Relaxed structures from a DFT study of these cases:
- a 2-atom Pt cluster on TiN(111), with a full layer of NH in the places of the next N
- a single Pt adatom on TiN(111), with a full layer of NH in the places of the next N
- a 3-atom Pt cluster on TiN(111), with a full layer of NH in the places of the next N
- a 4-atom Pt cluster on TiN(111), with a full layer of NH in the places of the next N
- a 5-atom Pt cluster on TiN(111), with a full layer of NH in the places of the next N
- a 6-atom Pt cluster on TiN(111), with a full layer of NH in the places of the next N

They can include metastable forms and reference structures, such as a clean host or a free molecule. Learned potentials proposed many of the starting structures, and made any amorphous part.

A slab (H12N48O12Pt3Ti48, net moment 2 μB), relaxed in r2SCAN+rVV10 with the first 48 atoms held:
123
Lattice="10.3475 0 0 -5.1737 8.9612 0 0 0 28.9" pbc="T T F"
O 1.725 0 2
O 6.898 0 2
O -0.862 1.494 2
O 4.311 1.494 2
O 1.725 2.987 2
O 6.898 2.987 2
O -0.862 4.481 2
O 4.311 4.481 2
O -3.449 5.974 2
O 1.725 5.974 2
O -0.862 7.468 2
O 4.311 7.468 2
Ti 3.449 0 2.95
Ti 8.623 0 2.95
Ti 0.862 1.494 2.95
Ti 6.036 1.494 2.95
Ti -1.725 2.987 2.95
Ti 3.449 2.987 2.95
Ti 0.862 4.481 2.95
Ti 6.036 4.481 2.95
Ti -1.725 5.974 2.95
Ti 3.449 5.974 2.95
Ti -4.312 7.468 2.95
Ti 0.862 7.468 2.95
N 0 0 4.17
N 5.174 0 4.17
N 2.587 1.494 4.17
N 7.761 1.494 4.17
N 0 2.987 4.17
N 5.174 2.987 4.17
N -2.587 4.481 4.17
N 2.587 4.481 4.17
N 0 5.974 4.17
N 5.174 5.974 4.17
N -2.587 7.468 4.17
N 2.587 7.468 4.17
Ti 1.725 0 5.389
Ti 6.898 0 5.389
Ti -0.862 1.494 5.389
Ti 4.311 1.494 5.389
Ti 1.725 2.987 5.389
Ti 6.898 2.987 5.389
Ti -0.862 4.481 5.389
Ti 4.311 4.481 5.389
Ti -3.449 5.974 5.389
Ti 1.725 5.974 5.389
Ti -0.862 7.468 5.389
Ti 4.311 7.468 5.389
N 3.449 0.003 6.604
N 0.862 1.49 6.61
N 6.037 1.495 6.603
N -1.722 2.985 6.601
N 3.444 2.988 6.607
N 0.863 4.479 6.606
N 6.032 4.482 6.601
N -1.723 5.978 6.601
N 3.446 5.973 6.61
N 0.865 7.469 6.604
N 6.035 7.468 6.606
N 3.452 8.957 6.607
Ti 5.174 0.001 7.805
Ti 2.588 1.491 7.821
Ti 7.769 1.488 7.803
Ti 0.001 2.985 7.81
Ti 5.165 2.991 7.804
Ti 2.578 4.474 7.832
Ti 7.759 4.479 7.787
Ti 0.011 5.979 7.808
Ti 5.171 5.973 7.809
Ti -2.589 7.479 7.808
Ti 2.584 7.468 7.821
Ti 5.172 8.95 7.832
N 4.308 1.492 9.041
N 9.483 1.494 9.046
N 6.896 2.984 9.01
N -0.857 4.476 9.021
N 4.313 4.479 9.046
N 6.892 5.976 9.021
N -0.862 7.469 9.028
N 1.725 8.957 9.041
N 1.722 0.001 9.055
N 1.729 2.993 9.059
N 1.726 5.972 9.055
N 4.314 7.475 9.058
Ti -1.734 5.958 10.248
Ti 8.606 0.031 10.337
Ti 0.87 1.513 10.288
Ti 6.031 1.484 10.265
Ti 3.483 2.988 10.336
Ti 8.609 2.986 10.28
Ti 0.86 4.502 10.332
Ti 6.043 4.47 10.281
Ti 3.462 5.991 10.288
Ti 0.847 7.444 10.299
Ti -4.292 7.477 10.331
Ti -1.737 8.937 10.299
N 2.591 1.494 11.35
N 7.744 1.509 11.33
N -0.01 2.995 11.344
N 5.195 2.98 11.331
N 7.755 4.472 11.26
N -0.018 5.973 11.33
N 5.185 5.97 11.344
N -2.579 7.452 11.331
N -0.006 8.951 11.341
N 0 0.01 11.352
N 2.595 4.485 11.352
N 2.585 7.471 11.35
H 0.007 0.02 12.369
H 5.184 0.018 12.359
H 2.612 1.462 12.366
H 7.563 1.758 12.374
H 5.5 2.944 12.369
H -0.135 3.037 12.355
H -2.571 4.5 12.35
H 2.598 4.498 12.368
H 5.28 5.886 12.356
H -0.299 6.053 12.375
H -2.369 7.248 12.372
H 2.546 7.474 12.366
Pt 6.638 2.483 14.085
Pt -1.34 6.599 14.098
Pt -2.518 4.538 14.253

A slab (H12N48O12Pt3Ti48, net moment 1.3 μB), relaxed in r2SCAN+rVV10 with the first 48 atoms held:
123
Lattice="10.3475 0 0 -5.1737 8.9612 0 0 0 28.9" pbc="T T F"
O 1.725 0 2
O 6.898 0 2
O -0.862 1.494 2
O 4.311 1.494 2
O 1.725 2.987 2
O 6.898 2.987 2
O -0.862 4.481 2
O 4.311 4.481 2
O -3.449 5.974 2
O 1.725 5.974 2
O -0.862 7.468 2
O 4.311 7.468 2
Ti 3.449 0 2.95
Ti 8.623 0 2.95
Ti 0.862 1.494 2.95
Ti 6.036 1.494 2.95
Ti -1.725 2.987 2.95
Ti 3.449 2.987 2.95
Ti 0.862 4.481 2.95
Ti 6.036 4.481 2.95
Ti -1.725 5.974 2.95
Ti 3.449 5.974 2.95
Ti -4.312 7.468 2.95
Ti 0.862 7.468 2.95
N 0 0 4.17
N 5.174 0 4.17
N 2.587 1.494 4.17
N 7.761 1.494 4.17
N 0 2.987 4.17
N 5.174 2.987 4.17
N -2.587 4.481 4.17
N 2.587 4.481 4.17
N 0 5.974 4.17
N 5.174 5.974 4.17
N -2.587 7.468 4.17
N 2.587 7.468 4.17
Ti 1.725 0 5.389
Ti 6.898 0 5.389
Ti -0.862 1.494 5.389
Ti 4.311 1.494 5.389
Ti 1.725 2.987 5.389
Ti 6.898 2.987 5.389
Ti -0.862 4.481 5.389
Ti 4.311 4.481 5.389
Ti -3.449 5.974 5.389
Ti 1.725 5.974 5.389
Ti -0.862 7.468 5.389
Ti 4.311 7.468 5.389
N 3.447 0.002 6.606
N 8.623 0 6.603
N 0.864 1.497 6.605
N 6.036 1.491 6.606
N -1.722 2.986 6.606
N 3.452 2.988 6.606
N 0.862 4.483 6.606
N 6.038 4.478 6.606
N -1.727 5.973 6.606
N 3.449 5.974 6.604
N -4.312 7.468 6.603
N 0.859 7.468 6.606
Ti 0.003 0.005 7.806
Ti 5.165 0 7.822
Ti 2.591 1.501 7.822
Ti 7.761 1.493 7.812
Ti 0.004 2.995 7.822
Ti 5.179 2.98 7.823
Ti -2.583 4.473 7.823
Ti 2.587 4.481 7.813
Ti -0.009 5.975 7.822
Ti 5.176 5.97 7.807
Ti -2.587 7.468 7.813
Ti 2.582 7.468 7.806
N 6.899 0.003 9.038
N 9.482 1.494 9.037
N 4.309 4.481 9.04
N -3.447 5.977 9.039
N 1.726 5.971 9.039
N 4.311 7.468 9.022
N -3.447 8.958 9.038
N 4.312 1.494 9.053
N 1.723 2.985 9.05
N 6.897 2.99 9.051
N -0.862 4.481 9.053
N -0.859 7.468 9.05
Ti 0.851 1.474 10.288
Ti 6.039 1.502 10.291
Ti 3.44 2.984 10.291
Ti 8.614 2.99 10.291
Ti 0.863 4.471 10.291
Ti 6.023 4.503 10.296
Ti -1.718 5.981 10.291
Ti 3.453 5.983 10.289
Ti 0.886 7.467 10.291
Ti 6.026 7.47 10.287
Ti -1.716 8.956 10.291
Ti 3.455 8.953 10.284
N 5.182 0 11.348
N 2.583 1.488 11.347
N 7.763 1.49 11.348
N -0.003 2.98 11.347
N 5.171 2.993 11.348
N -2.59 4.487 11.348
N 2.588 4.483 11.348
N 0.006 5.974 11.347
N 5.171 5.979 11.313
N -2.59 7.469 11.348
N 2.592 7.468 11.311
N 5.172 8.958 11.31
H 7.833 1.37 12.359
H 2.547 1.467 12.362
H -0.004 2.937 12.363
H 5.171 3.022 12.363
H 7.73 4.501 12.363
H 2.649 4.592 12.359
H 0.037 5.993 12.362
H 5.122 6.078 12.406
H -2.72 7.47 12.359
H 2.677 7.487 12.404
H 0.041 8.941 12.363
H 5.127 8.902 12.403
Pt 5.023 6.286 14.322
Pt 2.857 7.542 14.329
Pt 5.026 8.79 14.334

A slab (H12N48O12Pt3Ti48), relaxed in r2SCAN+rVV10 with the first 48 atoms held:
123
Lattice="10.3475 0 0 -5.1737 8.9612 0 0 0 28.9" pbc="T T F"
O 1.725 0 2
O 6.898 0 2
O -0.862 1.494 2
O 4.311 1.494 2
O 1.725 2.987 2
O 6.898 2.987 2
O -0.862 4.481 2
O 4.311 4.481 2
O -3.449 5.974 2
O 1.725 5.974 2
O -0.862 7.468 2
O 4.311 7.468 2
Ti 3.449 0 2.95
Ti 8.623 0 2.95
Ti 0.862 1.494 2.95
Ti 6.036 1.494 2.95
Ti -1.725 2.987 2.95
Ti 3.449 2.987 2.95
Ti 0.862 4.481 2.95
Ti 6.036 4.481 2.95
Ti -1.725 5.974 2.95
Ti 3.449 5.974 2.95
Ti -4.312 7.468 2.95
Ti 0.862 7.468 2.95
N 0 0 4.17
N 5.174 0 4.17
N 2.587 1.494 4.17
N 7.761 1.494 4.17
N 0 2.987 4.17
N 5.174 2.987 4.17
N -2.587 4.481 4.17
N 2.587 4.481 4.17
N 0 5.974 4.17
N 5.174 5.974 4.17
N -2.587 7.468 4.17
N 2.587 7.468 4.17
Ti 1.725 0 5.389
Ti 6.898 0 5.389
Ti -0.862 1.494 5.389
Ti 4.311 1.494 5.389
Ti 1.725 2.987 5.389
Ti 6.898 2.987 5.389
Ti -0.862 4.481 5.389
Ti 4.311 4.481 5.389
Ti -3.449 5.974 5.389
Ti 1.725 5.974 5.389
Ti -0.862 7.468 5.389
Ti 4.311 7.468 5.389
N 8.624 0.002 6.608
N 0.865 1.493 6.609
N 6.039 1.492 6.608
N -1.727 2.989 6.609
N 3.452 2.983 6.605
N 0.861 4.479 6.603
N 6.034 4.481 6.604
N -1.73 5.975 6.605
N 3.448 5.973 6.606
N 0.862 7.466 6.606
N 6.033 7.47 6.608
N -1.723 8.96 6.604
Ti 10.339 0.003 7.831
Ti 2.597 1.484 7.832
Ti 7.768 1.488 7.832
Ti 0 2.987 7.826
Ti 5.183 2.987 7.823
Ti 2.582 4.471 7.812
Ti 7.747 4.485 7.832
Ti -0.006 5.966 7.812
Ti 5.17 5.969 7.816
Ti -2.591 7.475 7.823
Ti 2.587 7.468 7.819
Ti -0.003 8.956 7.816
N 1.726 0.002 9.047
N 4.323 1.487 9.05
N 1.73 2.992 9.04
N 6.899 2.989 9.047
N -0.861 4.487 9.04
N 4.315 4.476 9.043
N 1.72 5.966 9.028
N 6.887 5.981 9.05
N -0.868 7.468 9.043
N 9.476 1.477 9.064
N 4.295 7.484 9.055
N 1.747 8.955 9.055
Ti 0.875 1.515 10.249
Ti 6.016 1.486 10.241
Ti -1.713 3.009 10.25
Ti 6.04 7.446 10.241
Ti 3.447 2.987 10.273
Ti 0.859 4.474 10.294
Ti 6.032 4.483 10.312
Ti -1.724 5.972 10.273
Ti 3.447 5.967 10.262
Ti 0.857 7.462 10.262
Ti -1.721 8.959 10.312
Ti 3.432 8.932 10.354
N 2.592 1.495 11.346
N 0.013 3.009 11.326
N -2.588 4.485 11.347
N 2.59 4.473 11.339
N -0.008 5.973 11.339
N 5.166 5.979 11.345
N 2.535 7.377 11.328
N 0.007 8.957 11.345
N 0.042 0.059 11.449
N 7.791 1.559 11.449
N 5.182 2.979 11.354
N -2.598 7.471 11.354
H 7.163 1.924 12.169
H -4.502 8.659 12.169
H -0.073 2.86 12.329
H 2.553 1.514 12.361
H 5.093 2.985 12.366
H -2.552 4.462 12.361
H 2.587 4.513 12.354
H 0.027 5.991 12.354
H 5.075 6.084 12.356
H -2.549 7.396 12.366
H 2.524 7.359 12.35
H 0.144 8.93 12.356
Pt 8.875 0.436 12.887
Pt 7.357 0.24 14.839
Pt 4.293 7.984 14.838

A slab (H12N48O12Pt3Ti48), relaxed in r2SCAN+rVV10 with the first 48 atoms held:
123
Lattice="10.3475 0 0 -5.1737 8.9612 0 0 0 28.9" pbc="T T F"
O 1.725 0 2
O 6.898 0 2
O -0.862 1.494 2
O 4.311 1.494 2
O 1.725 2.987 2
O 6.898 2.987 2
O -0.862 4.481 2
O 4.311 4.481 2
O -3.449 5.974 2
O 1.725 5.974 2
O -0.862 7.468 2
O 4.311 7.468 2
Ti 3.449 0 2.95
Ti 8.623 0 2.95
Ti 0.862 1.494 2.95
Ti 6.036 1.494 2.95
Ti -1.725 2.987 2.95
Ti 3.449 2.987 2.95
Ti 0.862 4.481 2.95
Ti 6.036 4.481 2.95
Ti -1.725 5.974 2.95
Ti 3.449 5.974 2.95
Ti -4.312 7.468 2.95
Ti 0.862 7.468 2.95
N 0 0 4.17
N 5.174 0 4.17
N 2.587 1.494 4.17
N 7.761 1.494 4.17
N 0 2.987 4.17
N 5.174 2.987 4.17
N -2.587 4.481 4.17
N 2.587 4.481 4.17
N 0 5.974 4.17
N 5.174 5.974 4.17
N -2.587 7.468 4.17
N 2.587 7.468 4.17
Ti 1.725 0 5.389
Ti 6.898 0 5.389
Ti -0.862 1.494 5.389
Ti 4.311 1.494 5.389
Ti 1.725 2.987 5.389
Ti 6.898 2.987 5.389
Ti -0.862 4.481 5.389
Ti 4.311 4.481 5.389
Ti -3.449 5.974 5.389
Ti 1.725 5.974 5.389
Ti -0.862 7.468 5.389
Ti 4.311 7.468 5.389
N 3.448 0.002 6.603
N 8.621 0 6.603
N 0.861 1.492 6.609
N 6.039 1.498 6.605
N -1.721 2.989 6.607
N 3.451 2.988 6.609
N 0.863 4.479 6.608
N 6.037 4.482 6.603
N -1.725 5.976 6.606
N 3.446 5.972 6.607
N 0.861 7.469 6.606
N 6.031 7.468 6.604
Ti 5.169 0.009 7.813
Ti 2.587 1.493 7.826
Ti 7.769 1.492 7.821
Ti 0.006 2.994 7.831
Ti 5.185 2.997 7.831
Ti -2.591 4.486 7.814
Ti 2.578 4.479 7.83
Ti 0 5.973 7.82
Ti 5.17 5.966 7.821
Ti -2.592 7.476 7.813
Ti 2.584 7.474 7.814
Ti 5.159 8.957 7.831
N 6.902 0.005 9.043
N -0.862 1.492 9.046
N 4.316 1.489 9.039
N 6.91 2.994 9.048
N 4.313 4.48 9.046
N 6.893 5.974 9.043
N -0.867 7.475 9.03
N 4.3 7.462 9.048
N -3.447 8.955 9.039
N 1.715 3.004 9.064
N -0.841 4.487 9.055
N 1.708 5.959 9.055
Ti 0.874 1.471 10.248
Ti 3.463 2.966 10.247
Ti 8.603 2.996 10.237
Ti 3.453 5.997 10.237
Ti 3.446 0.006 10.296
Ti 8.618 0.001 10.311
Ti 6.034 1.496 10.272
Ti 6.038 4.485 10.311
Ti -1.729 5.98 10.264
Ti -4.312 7.471 10.272
Ti 0.861 7.475 10.264
Ti 0.848 4.507 10.359
N 5.177 0.008 11.339
N 2.6 1.471 11.325
N 5.179 2.987 11.346
N -2.58 4.485 11.344
N -0.048 6.058 11.331
N -2.595 7.469 11.339
N 2.58 7.464 11.344
N 5.172 8.957 11.346
N 7.77 1.503 11.353
N 0.029 2.924 11.445
N 2.628 4.424 11.445
N 5.162 5.971 11.353
H -0.609 2.572 12.164
H 3.252 4.8 12.163
H 2.513 1.623 12.328
H 0.034 0.025 12.361
H 7.68 1.499 12.365
H 5.134 2.97 12.36
H -2.46 4.502 12.356
H 5.21 6.047 12.365
H -0.049 6.061 12.353
H 2.505 7.369 12.356
H -2.566 7.454 12.354
H 0.001 8.936 12.354
Pt 1.133 4.013 12.894
Pt -0.333 4.118 14.891
Pt 1.776 5.336 14.89

A slab (H12N48O12Pt3Ti48), relaxed in r2SCAN+rVV10 with the first 48 atoms held:
123
Lattice="10.3475 0 0 -5.1737 8.9612 0 0 0 28.9" pbc="T T F"
O 1.725 0 2
O 6.898 0 2
O -0.862 1.494 2
O 4.311 1.494 2
O 1.725 2.987 2
O 6.898 2.987 2
O -0.862 4.481 2
O 4.311 4.481 2
O -3.449 5.974 2
O 1.725 5.974 2
O -0.862 7.468 2
O 4.311 7.468 2
Ti 3.449 0 2.95
Ti 8.623 0 2.95
Ti 0.862 1.494 2.95
Ti 6.036 1.494 2.95
Ti -1.725 2.987 2.95
Ti 3.449 2.987 2.95
Ti 0.862 4.481 2.95
Ti 6.036 4.481 2.95
Ti -1.725 5.974 2.95
Ti 3.449 5.974 2.95
Ti -4.312 7.468 2.95
Ti 0.862 7.468 2.95
N 0 0 4.17
N 5.174 0 4.17
N 2.587 1.494 4.17
N 7.761 1.494 4.17
N 0 2.987 4.17
N 5.174 2.987 4.17
N -2.587 4.481 4.17
N 2.587 4.481 4.17
N 0 5.974 4.17
N 5.174 5.974 4.17
N -2.587 7.468 4.17
N 2.587 7.468 4.17
Ti 1.725 0 5.389
Ti 6.898 0 5.389
Ti -0.862 1.494 5.389
Ti 4.311 1.494 5.389
Ti 1.725 2.987 5.389
Ti 6.898 2.987 5.389
Ti -0.862 4.481 5.389
Ti 4.311 4.481 5.389
Ti -3.449 5.974 5.389
Ti 1.725 5.974 5.389
Ti -0.862 7.468 5.389
Ti 4.311 7.468 5.389
N 3.449 -0.001 6.603
N 0.859 1.493 6.605
N 6.044 1.497 6.601
N -1.726 2.989 6.609
N 3.448 2.995 6.601
N 0.854 4.481 6.611
N 6.039 4.484 6.606
N -1.732 5.974 6.606
N 3.451 5.974 6.607
N -4.307 7.461 6.605
N 0.863 7.465 6.605
N 3.454 8.956 6.61
Ti 5.188 0.008 7.802
Ti 2.585 1.51 7.804
Ti 7.776 1.478 7.811
Ti 0 2.972 7.826
Ti 5.168 2.976 7.797
Ti -2.58 4.483 7.822
Ti 2.567 4.486 7.808
Ti -0.021 5.983 7.806
Ti 5.173 5.98 7.815
Ti -2.587 7.465 7.822
Ti 2.575 7.461 7.822
Ti -5.157 8.948 7.803
N 4.317 1.503 9.02
N 9.478 1.503 9.048
N 1.718 2.988 9.045
N 6.896 2.992 9.025
N 4.317 4.479 9.02
N 1.736 5.972 9.045
N -0.862 7.446 9.038
N 4.323 7.47 9.046
N -3.468 8.952 9.035
N 1.729 8.957 9.043
N -0.869 4.492 9.055
N -3.444 5.98 9.059
Ti 3.463 0.023 10.211
Ti 8.628 0.014 10.273
Ti 0.847 1.501 10.296
Ti 6.028 1.481 10.265
Ti 3.438 2.974 10.265
Ti 0.871 4.49 10.272
Ti 6.026 4.467 10.303
Ti 0.88 7.465 10.29
Ti 8.571 3.062 10.376
Ti -1.747 5.97 10.374
Ti 3.531 5.968 10.358
Ti 6.04 7.453 10.35
N 5.179 0.004 11.319
N 2.587 1.499 11.32
N 7.751 1.482 11.335
N 5.148 2.946 11.319
N 0.005 2.991 11.339
N 2.581 4.471 11.333
N 5.121 5.939 11.336
N 2.588 7.473 11.336
N -2.516 7.592 11.32
N 0.007 0.002 11.361
N 7.75 4.421 11.364
N 0.002 5.984 11.358
H 2.595 1.439 12.334
H 5.2 3.039 12.331
H 2.641 4.474 12.347
H 2.688 7.456 12.349
H -2.494 7.667 12.337
H -0.046 8.944 12.333
H 7.723 1.508 12.35
H -0.039 3.052 12.353
H -0.047 5.956 12.375
H 5.191 8.841 12.377
Pt 6.613 5.544 12.635
H -0.968 5.671 14.363
H 4.262 6.878 14.463
Pt 5.809 6.908 14.545
Pt -2.443 5.463 14.755

A slab (H12N48O12Pt3Ti48, net moment 2.6 μB), relaxed in RPBE with the first 48 atoms held:
123
Lattice="10.3475 0 0 -5.1737 8.9612 0 0 0 28.9" pbc="T T F"
O 1.725 0 2
O 6.898 0 2
O -0.862 1.494 2
O 4.311 1.494 2
O 1.725 2.987 2
O 6.898 2.987 2
O -0.862 4.481 2
O 4.311 4.481 2
O -3.449 5.974 2
O 1.725 5.974 2
O -0.862 7.468 2
O 4.311 7.468 2
Ti 3.449 0 2.95
Ti 8.623 0 2.95
Ti 0.862 1.494 2.95
Ti 6.036 1.494 2.95
Ti -1.725 2.987 2.95
Ti 3.449 2.987 2.95
Ti 0.862 4.481 2.95
Ti 6.036 4.481 2.95
Ti -1.725 5.974 2.95
Ti 3.449 5.974 2.95
Ti -4.312 7.468 2.95
Ti 0.862 7.468 2.95
N 0 0 4.17
N 5.174 0 4.17
N 2.587 1.494 4.17
N 7.761 1.494 4.17
N 0 2.987 4.17
N 5.174 2.987 4.17
N -2.587 4.481 4.17
N 2.587 4.481 4.17
N 0 5.974 4.17
N 5.174 5.974 4.17
N -2.587 7.468 4.17
N 2.587 7.468 4.17
Ti 1.725 0 5.389
Ti 6.898 0 5.389
Ti -0.862 1.494 5.389
Ti 4.311 1.494 5.389
Ti 1.725 2.987 5.389
Ti 6.898 2.987 5.389
Ti -0.862 4.481 5.389
Ti 4.311 4.481 5.389
Ti -3.449 5.974 5.389
Ti 1.725 5.974 5.389
Ti -0.862 7.468 5.389
Ti 4.311 7.468 5.389
N 3.449 0.002 6.638
N 0.862 1.492 6.643
N 6.036 1.494 6.637
N -1.723 2.986 6.635
N 3.446 2.988 6.641
N 0.862 4.479 6.639
N 6.034 4.481 6.635
N -1.724 5.976 6.635
N 3.447 5.973 6.643
N 0.864 7.468 6.638
N 6.035 7.467 6.639
N 3.451 8.959 6.641
Ti 5.174 0.001 7.866
Ti 2.588 1.49 7.88
Ti 7.767 1.49 7.867
Ti -0.002 2.985 7.872
Ti 5.167 2.991 7.868
Ti 2.578 4.474 7.887
Ti 7.759 4.479 7.856
Ti 0.007 5.977 7.87
Ti 5.173 5.971 7.872
Ti -2.589 7.475 7.871
Ti 2.583 7.468 7.88
Ti 5.173 8.951 7.887
N 1.722 0 9.128
N 4.308 1.493 9.117
N 9.483 1.493 9.122
N 1.728 2.991 9.131
N 6.897 2.985 9.096
N -0.859 4.476 9.105
N 4.312 4.479 9.123
N 1.725 5.972 9.128
N 6.893 5.975 9.106
N -0.862 7.468 9.107
N 4.313 7.473 9.13
N 1.726 8.958 9.116
Ti -1.733 5.959 10.346
Ti 8.61 0.024 10.42
Ti 0.869 1.51 10.38
Ti 6.031 1.483 10.353
Ti 3.475 2.989 10.419
Ti 8.612 2.989 10.376
Ti 0.861 4.497 10.415
Ti 6.044 4.473 10.377
Ti 3.46 5.988 10.38
Ti -4.298 7.476 10.414
Ti 0.85 7.452 10.386
Ti -1.732 8.944 10.385
N 7.755 4.472 11.42
N 0 0.008 11.472
N 2.59 1.494 11.469
N 7.747 1.501 11.461
N -0.005 2.992 11.464
N 5.186 2.979 11.462
N 2.593 4.485 11.471
N -0.012 5.974 11.462
N 5.18 5.973 11.465
N -2.581 7.457 11.462
N 2.586 7.47 11.469
N -0.006 8.952 11.456
H 0.005 0.017 12.493
H 5.179 0.008 12.479
H 2.604 1.465 12.49
H 7.608 1.675 12.492
H 5.406 2.941 12.488
H -0.096 3.018 12.483
H -2.572 4.488 12.489
H 2.595 4.495 12.493
H 5.243 5.911 12.484
H -0.214 6.038 12.493
H -2.423 7.315 12.489
H 2.551 7.469 12.49
Pt 6.668 2.461 14.568
Pt -2.487 4.535 14.604
Pt -1.291 6.602 14.597

A slab (H12N48O12Pt3Ti48, net moment 2.1 μB), relaxed in PBEsol with the first 48 atoms held:
123
Lattice="10.3475 0 0 -5.1737 8.9612 0 0 0 28.9" pbc="T T F"
O 1.725 0 2
O 6.898 0 2
O -0.862 1.494 2
O 4.311 1.494 2
O 1.725 2.987 2
O 6.898 2.987 2
O -0.862 4.481 2
O 4.311 4.481 2
O -3.449 5.974 2
O 1.725 5.974 2
O -0.862 7.468 2
O 4.311 7.468 2
Ti 3.449 0 2.95
Ti 8.623 0 2.95
Ti 0.862 1.494 2.95
Ti 6.036 1.494 2.95
Ti -1.725 2.987 2.95
Ti 3.449 2.987 2.95
Ti 0.862 4.481 2.95
Ti 6.036 4.481 2.95
Ti -1.725 5.974 2.95
Ti 3.449 5.974 2.95
Ti -4.312 7.468 2.95
Ti 0.862 7.468 2.95
N 0 0 4.17
N 5.174 0 4.17
N 2.587 1.494 4.17
N 7.761 1.494 4.17
N 0 2.987 4.17
N 5.174 2.987 4.17
N -2.587 4.481 4.17
N 2.587 4.481 4.17
N 0 5.974 4.17
N 5.174 5.974 4.17
N -2.587 7.468 4.17
N 2.587 7.468 4.17
Ti 1.725 0 5.389
Ti 6.898 0 5.389
Ti -0.862 1.494 5.389
Ti 4.311 1.494 5.389
Ti 1.725 2.987 5.389
Ti 6.898 2.987 5.389
Ti -0.862 4.481 5.389
Ti 4.311 4.481 5.389
Ti -3.449 5.974 5.389
Ti 1.725 5.974 5.389
Ti -0.862 7.468 5.389
Ti 4.311 7.468 5.389
N 3.449 0.003 6.59
N 0.863 1.491 6.595
N 6.037 1.495 6.589
N -1.722 2.985 6.587
N 3.445 2.988 6.593
N 0.863 4.48 6.591
N 6.033 4.481 6.587
N -1.723 5.977 6.587
N 3.446 5.973 6.595
N 0.865 7.469 6.59
N 6.035 7.468 6.591
N 3.452 8.958 6.593
Ti 5.174 0.001 7.784
Ti 2.588 1.491 7.799
Ti 7.767 1.488 7.783
Ti 0 2.985 7.788
Ti 5.167 2.99 7.783
Ti 2.579 4.475 7.808
Ti 7.76 4.479 7.767
Ti 0.009 5.978 7.787
Ti 5.172 5.973 7.788
Ti -2.588 7.478 7.786
Ti 2.584 7.467 7.798
Ti 5.173 8.952 7.808
N 1.722 0.001 9.021
N 4.308 1.492 9.009
N 9.484 1.494 9.012
N 1.73 2.994 9.025
N 6.896 2.983 8.978
N -0.858 4.476 8.989
N 4.313 4.479 9.013
N 1.727 5.973 9.021
N 6.892 5.976 8.989
N -0.862 7.468 8.995
N 4.315 7.476 9.025
N 1.724 8.957 9.009
Ti 0.87 1.514 10.244
Ti 6.031 1.484 10.221
Ti 8.608 2.989 10.23
Ti 6.044 4.468 10.232
Ti -1.734 5.957 10.202
Ti 3.463 5.991 10.244
Ti 8.605 0.034 10.289
Ti 3.487 2.989 10.29
Ti 0.859 4.504 10.282
Ti 0.846 7.444 10.25
Ti -4.29 7.477 10.282
Ti -1.737 8.936 10.251
N 7.754 4.47 11.221
N 0 0.011 11.306
N 2.59 1.495 11.305
N 7.743 1.507 11.291
N -0.008 2.995 11.298
N 5.196 2.98 11.292
N 2.596 4.486 11.306
N -0.017 5.973 11.291
N 5.185 5.972 11.298
N -2.579 7.452 11.291
N 2.587 7.471 11.304
N -0.007 8.948 11.297
H 0.008 0.018 12.33
H 5.181 0.013 12.325
H 2.611 1.46 12.329
H 7.554 1.781 12.341
H -0.144 3.043 12.317
H 5.528 2.95 12.339
H -2.574 4.502 12.324
H 2.595 4.499 12.33
H 5.291 5.88 12.317
H -0.316 6.056 12.343
H -2.358 7.234 12.342
H 2.545 7.474 12.328
Pt 6.632 2.504 14.025
Pt -1.357 6.605 14.053
Pt -2.535 4.554 14.217
